Relaxed crystal structures

CsMnSeS (Immm), relaxed in r2SCAN:
{"group": "Immm", "cell": {"a": 6.121, "b": 7.121, "c": 11.8}, "sites": [["Cs", "4i", 0, 0, 0.3138], ["Mn", "4e", 0.2668, 0, 0], ["Se", "4g", 0, 0.2476, 0], ["S", "4j", 0.5, 0, 0.1491]]}

Cs2Mn2Au15 (R-3m), relaxed in r2SCAN:
{"group": "R-3m", "cell": {"a": 9.906, "c": 14.161}, "sites": [["Cs", "6c", 0, 0, 0.3712], ["Mn", "6c", 0, 0, 0.0981], ["Au", "9d", 0.5, 0, 0.5], ["Au", "18f", 0.2857, 0, 0], ["Au", "18h", 0.5188, 0.4812, 0.1399]]}

Cs2Mn3Ag14 (R-3m), relaxed in r2SCAN:
{"group": "R-3m", "cell": {"a": 9.928, "c": 14.004}, "sites": [["Cs", "6c", 0, 0, 0.365], ["Ag", "6c", 0, 0, 0.0989], ["Mn", "9d", 0.5, 0, 0.5], ["Ag", "18f", 0.2913, 0, 0], ["Ag", "18h", 0.513, 0.487, 0.1529]]}

CsMnAu4Ga3 (P1), relaxed in r2SCAN:
{"group": "P1", "cell": {"a": 4.731, "b": 6.876, "c": 6.898, "alpha": 83.32, "beta": 72.86, "gamma": 69.97}, "sites": [["Cs", "1a", 0, 0, 0], ["Mn", "1a", 0.3874, 0.4939, 0.702], ["Au", "1a", 0.2216, 0.4712, 0.1289], ["Au", "1a", 0.318, 0.8679, 0.4737], ["Au", "1a", 0.6726, 0.1292, 0.5129], ["Au", "1a", 0.7886, 0.5307, 0.8893], ["Ga", "1a", 0.1037, 0.2866, 0.4929], ["Ga", "1a", 0.6349, 0.5111, 0.2862], ["Ga", "1a", 0.8624, 0.7196, 0.5408]]}

CsMnAu4Zn3 (Cm), relaxed in r2SCAN:
{"group": "Im", "cell": {"a": 9.168, "b": 4.638, "c": 9.26, "beta": 90.56}, "sites": [["Cs", "2a", 0.5, 0, 0.5], ["Au", "2a", 0.1799, 0, 0.2988], ["Au", "2a", 0.6986, 0, 0.1787], ["Au", "2a", 0.8198, 0, 0.6989], ["Au", "2a", 0.3053, 0, 0.8179], ["Mn", "2a", 0.4049, 0, 0.0927], ["Zn", "2a", 0.9024, 0, 0.3998], ["Zn", "2a", 0.6121, 0, 0.8986], ["Zn", "2a", 0.0942, 0, 0.6089]]}

CsMnAu5Zn2 (P1), relaxed in r2SCAN:
{"group": "P1", "cell": {"a": 4.703, "b": 6.877, "c": 6.905, "alpha": 83.95, "beta": 71.05, "gamma": 76.05}, "sites": [["Cs", "1a", 0, 0, 0], ["Mn", "1a", 0.3854, 0.664, 0.5124], ["Au", "1a", 0.253, 0.4815, 0.9013], ["Au", "1a", 0.2661, 0.0749, 0.4676], ["Au", "1a", 0.6336, 0.5057, 0.137], ["Au", "1a", 0.6636, 0.2765, 0.5322], ["Au", "1a", 0.8162, 0.8535, 0.5183], ["Zn", "1a", 0.0636, 0.4914, 0.3139], ["Zn", "1a", 0.8297, 0.519, 0.7313]]}

CsMn2Au4Zn2 (C2/m), relaxed in r2SCAN:
{"group": "I2/m", "cell": {"a": 9.166, "b": 4.654, "c": 9.343, "beta": 91.33}, "sites": [["Cs", "2b", 0, 0.5, 0], ["Au", "4i", 0.1804, 0, 0.2972], ["Au", "4i", 0.6955, 0, 0.1822], ["Mn", "4i", 0.3981, 0, 0.0957], ["Zn", "4i", 0.9053, 0, 0.3959]]}

CsMnCu3Au4 (Cm), relaxed in r2SCAN:
{"group": "Im", "cell": {"a": 9.04, "b": 4.522, "c": 9.169, "beta": 90.8}, "sites": [["Cs", "2a", 0.5, 0, 0.5], ["Au", "2a", 0.1741, 0, 0.3002], ["Au", "2a", 0.6988, 0, 0.1745], ["Au", "2a", 0.8185, 0, 0.7075], ["Au", "2a", 0.2974, 0, 0.8145], ["Mn", "2a", 0.4008, 0, 0.091], ["Cu", "2a", 0.9015, 0, 0.4031], ["Cu", "2a", 0.5929, 0, 0.9036], ["Cu", "2a", 0.0895, 0, 0.5891]]}
